Relaxed structures from a DFT study of NH2 adsorbed on Mo(110) precovered with 1.7 (CH3)3CN per nm²

They can include metastable forms and reference structures, such as a clean host or a free molecule. Learned potentials proposed many of the starting structures, and made any amorphous part.

A slab (C12H29Mo100N4), relaxed in rev-vdW-DF2 with the first 50 atoms held:
145
Lattice="13.6343 0 0 -4.5448 12.8545 0 0 0 25" pbc="T T F"
Mo 0 0 6
Mo 2.727 0 6
Mo 5.454 0 6
Mo 8.181 0 6
Mo 10.907 0 6
Mo -0.909 2.571 6
Mo 1.818 2.571 6
Mo 4.545 2.571 6
Mo 7.272 2.571 6
Mo 9.998 2.571 6
Mo -1.818 5.142 6
Mo 0.909 5.142 6
Mo 3.636 5.142 6
Mo 6.363 5.142 6
Mo 9.089 5.142 6
Mo -2.727 7.713 6
Mo 0 7.713 6
Mo 2.727 7.713 6
Mo 5.454 7.713 6
Mo 8.181 7.713 6
Mo -3.636 10.284 6
Mo -0.909 10.284 6
Mo 1.818 10.284 6
Mo 4.545 10.284 6
Mo 7.272 10.284 6
Mo 0.909 1.286 8.226
Mo 3.636 1.286 8.226
Mo 6.363 1.286 8.226
Mo 9.089 1.286 8.226
Mo 11.816 1.286 8.226
Mo 0 3.856 8.226
Mo 2.727 3.856 8.226
Mo 5.454 3.856 8.226
Mo 8.181 3.856 8.226
Mo 10.907 3.856 8.226
Mo -0.909 6.427 8.226
Mo 1.818 6.427 8.226
Mo 4.545 6.427 8.226
Mo 7.272 6.427 8.226
Mo 9.999 6.427 8.226
Mo -1.818 8.998 8.226
Mo 0.909 8.998 8.226
Mo 3.636 8.998 8.226
Mo 6.363 8.998 8.226
Mo 9.089 8.998 8.226
Mo -2.727 11.569 8.226
Mo 0 11.569 8.226
Mo 2.727 11.569 8.226
Mo 5.454 11.569 8.226
Mo 8.181 11.569 8.226
Mo -0.899 2.562 10.408
Mo 4.532 2.595 10.421
Mo -2.728 7.714 10.449
Mo 2.742 7.717 10.424
Mo 5.452 7.711 10.449
Mo 4.547 10.268 10.426
Mo 9.979 10.275 10.427
Mo 0.001 0 10.479
Mo 5.448 0.007 10.463
Mo 10.901 0 10.472
Mo 1.816 2.571 10.485
Mo 7.256 2.583 10.458
Mo 10.004 2.579 10.466
Mo -1.81 5.134 10.47
Mo 0.907 5.148 10.476
Mo 3.638 5.139 10.468
Mo 6.375 5.132 10.468
Mo 9.1 5.137 10.451
Mo 0.011 7.71 10.468
Mo 8.179 7.707 10.46
Mo -0.917 10.284 10.465
Mo 1.825 10.278 10.451
Mo 7.264 10.288 10.471
Mo 3.645 12.846 10.46
Mo -1.813 12.852 10.475
Mo 6.354 1.238 12.541
Mo 0.817 1.349 12.621
Mo 9.04 1.312 12.637
Mo 2.815 3.784 12.623
Mo 10.886 3.869 12.575
Mo 1.821 6.41 12.642
Mo 4.533 6.439 12.579
Mo 10.005 6.431 12.594
Mo 7.293 6.472 12.551
Mo -1.814 8.992 12.583
Mo 0.917 8.995 12.578
Mo 3.647 8.992 12.575
Mo 6.356 9.028 12.592
Mo 9.123 9.014 12.594
Mo 0.045 11.535 12.65
Mo 8.276 11.524 12.611
Mo 2.732 11.554 12.575
Mo 3.617 1.274 12.652
Mo 11.816 1.298 12.652
Mo -0.011 3.841 12.653
Mo 8.167 3.817 12.685
Mo 5.446 3.87 12.684
Mo -0.945 6.447 12.654
Mo -2.715 11.577 12.662
Mo 5.472 11.573 12.651
N 10.398 0.356 13.925
N 0.431 5.479 13.927
N -1.306 12.488 13.94
N 6.804 3.871 14.381
H 6.857 3.05 14.993
H 6.742 4.702 14.978
H 2.062 3.867 15.347
C 10.436 0.293 15.418
H 1.532 1.099 15.432
C 0.521 5.409 15.418
H 7.591 11.784 15.432
C -1.339 12.556 15.431
H 12.579 0.659 15.545
H 4.021 1.729 15.516
H -0.457 3.462 15.544
H 2.703 5.533 15.494
H 5.126 11.102 15.526
H 5.253 0.436 15.601
H 10.783 2.438 15.635
H 1.117 7.498 15.627
H -3.487 12.233 15.575
H 3.863 12.361 15.591
H 9.066 1.972 15.659
H -1.574 4.849 15.662
H -0.644 7.231 15.709
H -1.741 10.424 15.666
H -0.008 10.843 15.67
C 1.895 4.856 15.818
C 1.805 0.126 15.885
C 4.24 0.726 15.924
C 4.883 12.104 15.919
C 7.302 12.758 15.87
C 10.075 1.671 15.987
C -0.578 4.48 15.953
C 0.335 6.817 16
C -1.006 11.172 16.005
H 1.964 4.726 16.909
H 1.761 0.234 16.981
H 4.223 0.788 17.023
H 4.898 12.055 17.019
H 7.353 12.667 16.967
H 10.093 1.649 17.088
H -0.53 4.42 17.052
H 0.39 6.786 17.1
H -1.013 11.202 17.106

A slab (C12H29Mo100N4), relaxed in rev-vdW-DF2 with the first 50 atoms held:
145
Lattice="13.6343 0 0 -4.5448 12.8545 0 0 0 25" pbc="T T F"
Mo 0 0 6
Mo 2.727 0 6
Mo 5.454 0 6
Mo 8.181 0 6
Mo 10.907 0 6
Mo -0.909 2.571 6
Mo 1.818 2.571 6
Mo 4.545 2.571 6
Mo 7.272 2.571 6
Mo 9.998 2.571 6
Mo -1.818 5.142 6
Mo 0.909 5.142 6
Mo 3.636 5.142 6
Mo 6.363 5.142 6
Mo 9.089 5.142 6
Mo -2.727 7.713 6
Mo 0 7.713 6
Mo 2.727 7.713 6
Mo 5.454 7.713 6
Mo 8.181 7.713 6
Mo -3.636 10.284 6
Mo -0.909 10.284 6
Mo 1.818 10.284 6
Mo 4.545 10.284 6
Mo 7.272 10.284 6
Mo 0.909 1.286 8.226
Mo 3.636 1.286 8.226
Mo 6.363 1.286 8.226
Mo 9.089 1.286 8.226
Mo 11.816 1.286 8.226
Mo 0 3.856 8.226
Mo 2.727 3.856 8.226
Mo 5.454 3.856 8.226
Mo 8.181 3.856 8.226
Mo 10.907 3.856 8.226
Mo -0.909 6.427 8.226
Mo 1.818 6.427 8.226
Mo 4.545 6.427 8.226
Mo 7.272 6.427 8.226
Mo 9.999 6.427 8.226
Mo -1.818 8.998 8.226
Mo 0.909 8.998 8.226
Mo 3.636 8.998 8.226
Mo 6.363 8.998 8.226
Mo 9.089 8.998 8.226
Mo -2.727 11.569 8.226
Mo 0 11.569 8.226
Mo 2.727 11.569 8.226
Mo 5.454 11.569 8.226
Mo 8.181 11.569 8.226
Mo -1.807 5.131 10.405
Mo 6.361 5.145 10.434
Mo 3.632 5.163 10.43
Mo 1.839 10.279 10.426
Mo 0.912 12.85 10.448
Mo 3.635 12.839 10.418
Mo 9.07 12.844 10.428
Mo 10.9 0.001 10.475
Mo -0.907 2.57 10.48
Mo 1.826 2.566 10.473
Mo 4.543 2.575 10.464
Mo 7.277 2.564 10.464
Mo 9.988 2.571 10.476
Mo 0.909 5.144 10.486
Mo 9.1 5.142 10.463
Mo -2.724 7.708 10.471
Mo -0.005 7.719 10.472
Mo 2.712 7.721 10.47
Mo 5.448 7.728 10.467
Mo 8.177 7.724 10.454
Mo -3.634 10.285 10.451
Mo -0.897 10.28 10.469
Mo 4.559 10.27 10.472
Mo 7.283 10.274 10.454
Mo -1.825 12.852 10.464
Mo 4.529 6.357 12.547
Mo 11.923 1.245 12.613
Mo 6.366 1.282 12.582
Mo 5.467 3.833 12.578
Mo -0.092 3.914 12.623
Mo 8.139 3.892 12.644
Mo 1.877 6.353 12.618
Mo 7.247 6.428 12.579
Mo 9.988 6.436 12.567
Mo 0.924 8.988 12.643
Mo 9.072 9.008 12.604
Mo -2.713 11.56 12.581
Mo 0.012 11.569 12.577
Mo 2.745 11.573 12.559
Mo 5.469 11.631 12.56
Mo 8.21 11.57 12.59
Mo 0.924 1.296 12.656
Mo 3.685 1.255 12.652
Mo 9.101 1.301 12.651
Mo 2.706 3.835 12.654
Mo 10.909 3.867 12.658
Mo -0.929 6.41 12.653
Mo 6.367 8.949 12.696
Mo -1.848 9.015 12.654
Mo 3.623 9.045 12.682
N 2.335 2.2 13.947
N 9.496 2.93 13.931
N -0.461 8.043 13.924
N 4.99 8.988 14.376
H 5.052 8.16 14.977
H 4.944 9.814 14.982
H 1.158 6.414 15.332
C 2.297 2.254 15.438
C 9.522 2.88 15.425
H 0.686 3.723 15.438
C -0.37 7.968 15.414
H 8.764 0.832 15.536
H 11.231 1.528 15.465
H -1.365 6.029 15.537
H 1.813 8.075 15.491
H 1.797 0.139 15.643
H 0.136 2.025 15.572
H 7.495 2.086 15.592
H 4.375 2.896 15.623
H 11.661 3.261 15.567
H 3.204 4.239 15.556
H 8.135 4.553 15.643
H 9.852 5.028 15.629
H 0.246 10.051 15.626
H 3.547 0.48 15.673
H -2.47 7.426 15.663
H -1.517 9.8 15.714
C 1.001 7.402 15.81
C 8.515 1.834 15.925
C 10.931 2.503 15.892
C 0.914 2.737 15.888
C 3.374 3.222 15.948
C -1.476 7.048 15.95
C 2.561 0.85 15.999
C 9.144 4.26 15.979
C -0.54 9.376 16.002
H 1.069 7.261 16.901
H 8.525 1.789 17.026
H 10.972 2.422 16.99
H 0.87 2.843 16.984
H 3.358 3.267 17.049
H -1.426 6.984 17.048
H 2.54 0.868 17.1
H 9.153 4.246 17.081
H -0.482 9.342 17.101

A slab (C12H29Mo100N4), relaxed in rev-vdW-DF2 with the first 50 atoms held:
145
Lattice="13.6343 0 0 -4.5448 12.8545 0 0 0 25" pbc="T T F"
Mo 0 0 6
Mo 2.727 0 6
Mo 5.454 0 6
Mo 8.181 0 6
Mo 10.907 0 6
Mo -0.909 2.571 6
Mo 1.818 2.571 6
Mo 4.545 2.571 6
Mo 7.272 2.571 6
Mo 9.998 2.571 6
Mo -1.818 5.142 6
Mo 0.909 5.142 6
Mo 3.636 5.142 6
Mo 6.363 5.142 6
Mo 9.089 5.142 6
Mo -2.727 7.713 6
Mo 0 7.713 6
Mo 2.727 7.713 6
Mo 5.454 7.713 6
Mo 8.181 7.713 6
Mo -3.636 10.284 6
Mo -0.909 10.284 6
Mo 1.818 10.284 6
Mo 4.545 10.284 6
Mo 7.272 10.284 6
Mo 0.909 1.286 8.226
Mo 3.636 1.286 8.226
Mo 6.363 1.286 8.226
Mo 9.089 1.286 8.226
Mo 11.816 1.286 8.226
Mo 0 3.856 8.226
Mo 2.727 3.856 8.226
Mo 5.454 3.856 8.226
Mo 8.181 3.856 8.226
Mo 10.907 3.856 8.226
Mo -0.909 6.427 8.226
Mo 1.818 6.427 8.226
Mo 4.545 6.427 8.226
Mo 7.272 6.427 8.226
Mo 9.999 6.427 8.226
Mo -1.818 8.998 8.226
Mo 0.909 8.998 8.226
Mo 3.636 8.998 8.226
Mo 6.363 8.998 8.226
Mo 9.089 8.998 8.226
Mo -2.727 11.569 8.226
Mo 0 11.569 8.226
Mo 2.727 11.569 8.226
Mo 5.454 11.569 8.226
Mo 8.181 11.569 8.226
Mo 2.747 0.009 10.428
Mo 8.184 0.019 10.415
Mo 10.904 0.004 10.448
Mo 1.818 2.567 10.446
Mo 9.979 2.58 10.431
Mo -0.013 7.72 10.405
Mo 5.452 7.712 10.439
Mo 8.182 7.692 10.429
Mo 0.007 0.002 10.464
Mo 4.534 2.579 10.453
Mo 7.257 2.585 10.473
Mo 12.714 2.574 10.468
Mo -1.814 5.134 10.475
Mo 0.907 5.148 10.468
Mo 3.64 5.131 10.454
Mo 6.368 5.127 10.469
Mo 9.104 5.135 10.473
Mo 2.717 7.713 10.466
Mo 10.906 7.712 10.482
Mo -0.909 10.284 10.484
Mo 1.827 10.281 10.473
Mo 4.538 10.291 10.465
Mo 7.273 10.279 10.464
Mo 9.991 10.29 10.473
Mo 0.917 12.853 10.473
Mo 6.351 1.224 12.556
Mo 0.893 1.292 12.58
Mo 3.61 1.283 12.584
Mo 9.072 1.283 12.559
Mo 11.806 1.281 12.578
Mo 0.035 3.826 12.643
Mo 2.749 3.845 12.598
Mo 1.829 6.419 12.567
Mo 4.566 6.431 12.584
Mo 7.285 6.501 12.552
Mo 9.935 6.501 12.608
Mo -1.729 8.936 12.623
Mo 6.349 9.02 12.579
Mo -0.106 11.605 12.624
Mo 2.72 11.553 12.642
Mo 5.446 11.573 12.581
Mo 8.192 3.811 12.689
Mo 5.448 3.907 12.696
Mo 10.889 3.871 12.654
Mo -0.891 6.433 12.655
Mo 0.898 8.981 12.654
Mo 3.664 8.964 12.655
Mo 9.105 9.026 12.655
Mo -2.735 11.556 12.654
Mo 8.136 11.605 12.652
N -1.322 4.793 13.925
N 2.291 9.949 13.93
N 9.485 10.656 13.946
N 6.82 3.865 14.379
H 6.865 3.039 14.985
H 6.763 4.693 14.98
H 0.189 10.866 15.349
C -1.385 4.797 15.418
H -2.15 9.627 15.429
C 2.19 10.002 15.421
C 9.553 10.638 15.438
H 10.515 3.469 15.513
H 10.449 6.025 15.454
H 0.741 8.375 15.54
H 1.501 12.075 15.502
H -2.526 12.17 15.549
H 12.087 2.625 15.581
H 0.623 3.968 15.639
H 0.566 5.749 15.641
H -1.66 6.954 15.561
H 10.078 8.53 15.568
H 7.737 9.445 15.647
H 3.913 11.326 15.633
H -4.189 12.811 15.623
H 2.442 7.846 15.658
H 4.313 9.591 15.716
H 7.458 11.205 15.681
C 1.169 11.075 15.823
C 11.543 3.525 15.911
C 11.469 6.029 15.884
C -3.152 9.504 15.883
C -3.539 11.982 15.945
C 0.042 4.842 15.98
C 1.732 8.636 15.951
C 3.566 10.348 16.007
C 8.145 10.405 16.003
H 1.02 11.088 16.914
H 11.488 3.519 17.011
H 11.376 6.045 16.982
H 1.658 8.655 17.05
H -3.033 9.498 16.979
H -3.486 11.982 17.045
H 0.02 4.836 17.081
H 3.515 10.388 17.106
H 8.173 10.39 17.104

A slab (C12H29Mo100N4), relaxed in rev-vdW-DF2 with the first 50 atoms held:
145
Lattice="13.6343 0 0 -4.5448 12.8545 0 0 0 25" pbc="T T F"
Mo 0 0 6
Mo 2.727 0 6
Mo 5.454 0 6
Mo 8.181 0 6
Mo 10.907 0 6
Mo -0.909 2.571 6
Mo 1.818 2.571 6
Mo 4.545 2.571 6
Mo 7.272 2.571 6
Mo 9.998 2.571 6
Mo -1.818 5.142 6
Mo 0.909 5.142 6
Mo 3.636 5.142 6
Mo 6.363 5.142 6
Mo 9.089 5.142 6
Mo -2.727 7.713 6
Mo 0 7.713 6
Mo 2.727 7.713 6
Mo 5.454 7.713 6
Mo 8.181 7.713 6
Mo -3.636 10.284 6
Mo -0.909 10.284 6
Mo 1.818 10.284 6
Mo 4.545 10.284 6
Mo 7.272 10.284 6
Mo 0.909 1.286 8.226
Mo 3.636 1.286 8.226
Mo 6.363 1.286 8.226
Mo 9.089 1.286 8.226
Mo 11.816 1.286 8.226
Mo 0 3.856 8.226
Mo 2.727 3.856 8.226
Mo 5.454 3.856 8.226
Mo 8.181 3.856 8.226
Mo 10.907 3.856 8.226
Mo -0.909 6.427 8.226
Mo 1.818 6.427 8.226
Mo 4.545 6.427 8.226
Mo 7.272 6.427 8.226
Mo 9.999 6.427 8.226
Mo -1.818 8.998 8.226
Mo 0.909 8.998 8.226
Mo 3.636 8.998 8.226
Mo 6.363 8.998 8.226
Mo 9.089 8.998 8.226
Mo -2.727 11.569 8.226
Mo 0 11.569 8.226
Mo 2.727 11.569 8.226
Mo 5.454 11.569 8.226
Mo 8.181 11.569 8.226
Mo -0.898 2.562 10.412
Mo 4.533 2.595 10.419
Mo -2.727 7.713 10.448
Mo 2.741 7.716 10.422
Mo 4.545 10.267 10.421
Mo 9.979 10.274 10.425
Mo 0 0 10.482
Mo 5.448 0.007 10.464
Mo 10.902 0.002 10.471
Mo 1.815 2.571 10.486
Mo 7.259 2.582 10.46
Mo 10.003 2.578 10.469
Mo -1.809 5.135 10.47
Mo 0.907 5.147 10.475
Mo 3.639 5.139 10.468
Mo 6.377 5.132 10.469
Mo 9.101 5.136 10.453
Mo 0.011 7.711 10.467
Mo 5.452 7.711 10.45
Mo 8.18 7.705 10.458
Mo -0.918 10.286 10.466
Mo 1.823 10.28 10.454
Mo 7.264 10.286 10.468
Mo 3.646 12.845 10.46
Mo -1.814 12.853 10.475
Mo 6.355 1.237 12.539
Mo 3.619 1.278 12.649
Mo 9.051 1.315 12.643
Mo 0.817 1.353 12.633
Mo 2.818 3.786 12.623
Mo 10.887 3.87 12.576
Mo 1.825 6.414 12.635
Mo 4.535 6.439 12.579
Mo 10.005 6.432 12.594
Mo 7.294 6.469 12.551
Mo -1.812 8.994 12.583
Mo 0.916 9.001 12.579
Mo 3.646 8.993 12.575
Mo 6.355 9.025 12.585
Mo 9.121 9.015 12.59
Mo 8.275 11.524 12.611
Mo 2.732 11.553 12.577
Mo 5.461 11.571 12.64
Mo 11.823 1.296 12.659
Mo -0.006 3.847 12.657
Mo 8.171 3.815 12.69
Mo 5.447 3.87 12.685
Mo -0.943 6.45 12.652
Mo 0.037 11.54 12.656
Mo -2.719 11.575 12.658
N 10.403 0.323 13.924
N 0.439 5.496 13.925
N -1.33 12.501 13.94
N 6.805 3.872 14.384
H 6.861 3.053 14.998
H 6.743 4.704 14.98
C 10.472 0.25 15.415
H 1.562 1.22 15.384
H 2.043 3.869 15.352
C 0.547 5.456 15.416
H 7.714 11.854 15.379
C -1.389 12.585 15.43
H 4.082 1.709 15.514
H 2.733 5.518 15.47
H 6.188 10.933 15.504
H 5.238 0.351 15.628
H 12.22 1.535 15.551
H 10.666 2.411 15.645
H -0.477 3.546 15.581
H 1.208 7.531 15.579
H 3.971 12.155 15.614
H -3.559 12.389 15.552
H 8.475 1.081 15.673
H -1.56 4.959 15.685
H -0.559 7.317 15.69
H -1.916 10.481 15.673
H -0.163 10.801 15.709
C 1.909 4.87 15.81
C 6.704 11.85 15.832
C 1.773 0.241 15.857
C 4.237 0.699 15.933
C 9.048 0.191 15.984
C 11.192 1.492 15.95
C -0.572 4.571 15.976
C 0.412 6.879 15.975
C -1.147 11.189 16.021
H 1.723 0.374 16.95
H 1.985 4.752 16.903
H 6.825 11.811 16.927
H 4.207 0.771 17.032
H 11.249 1.466 17.05
H 9.076 0.158 17.084
H -0.517 4.526 17.075
H 0.482 6.865 17.074
H -1.174 11.229 17.122
